KCO3 (R-3c)

This crystal was derived from CsCO3 (R-3c; itself a constructed crystal) by replacing Cs by K.

Structure relaxed by r2SCAN in our DFT code. Relaxed separately: the hybrid HSE06 (our DFT code), PBEsol (our DFT code) and the machine-learned potential SevenNet-l3i5.

Computing times, on virtual CPUs of a shared AMD EPYC server
Method | k-points | One run
r2SCAN (our DFT code) | 7×7×7 | 36 s on 1 CPU
PBEsol (our DFT code) | 7×7×7 | 39 s on 1 CPU
LAK (VASP) | 7×7×7 | not given
TM (VASP) | 7×7×7 | not given
HSE06 (our DFT code) | 7×7×7 | 37 s on 6 CPUs
HISS (our DFT code) | 7×7×7 | 37 s on 6 CPUs
SevenNet-l3i5 | n/a | under 1 s on 1 CPU
One run is the wall time to compute the 10-atom cell from scratch, at fixed geometry with those k-points, plus any analysis of its bands, orbitals and charges, which differs between methods.

The formation energy's elemental references include diamond-cubic C. HSE06 tends to make a metal's bands too wide and its moments too large, so a GGA is often nearer to measurement. The density of states is a broadened average over interpolated bands, and can be 20% or more from the value at the Fermi level itself. A review of the runs doubts the density of states, as the average over energy may be far from the value at the Fermi level itself, and can even change the other way.

The crystal is trigonal (R-3c). Its primitive cell in POSCAR format:
KCO3
1.0
-5.534 0 0
2.767 -4.7925 0
2.767 1.5975 6.5953
C O K
2 6 2
Direct
0.5 0.75 0.25
0.5 0.25 0.75
0.2709 0.75 0.25
0.7291 0.25 0.75
0.5 0.5209 0.25
0.5 0.4791 0.75
0.7291 0.9791 0.25
0.2709 0.0209 0.75
0 0.5 0.5
0 0 0

Formation energy (eV/atom): r2SCAN gives −1.435, HSE06 gives −1.261, PBEsol gives −1.423, SevenNet-l3i5 gives −1.472
Volume per atom (Å³): r2SCAN gives 17.49, HSE06 gives 18.20, PBEsol gives 17.59, SevenNet-l3i5 gives 19.12
Bulk modulus (GPa): HSE06 gives 17, PBEsol gives 17, SevenNet-l3i5 gives 16
Density of states at E_F (states/eV per atom): r2SCAN gives 1.08, HSE06 gives 1.01, PBEsol gives 1.08
Shear modulus (GPa): HSE06 gives 5, PBEsol gives 6, SevenNet-l3i5 gives 7
Debye temperature from elasticity (K): HSE06 gives 215, PBEsol gives 222, SevenNet-l3i5 gives 251
Highest phonon at Γ (cm⁻¹): r2SCAN gives 1444, HSE06 gives 1464, PBEsol gives 1437, SevenNet-l3i5 gives 1387

It has no band gap in r2SCAN, and the states at the Fermi level are mainly O p. It has none in HSE06 or HISS either.

At 0 K, r2SCAN finds no imaginary vibration at the zone centre.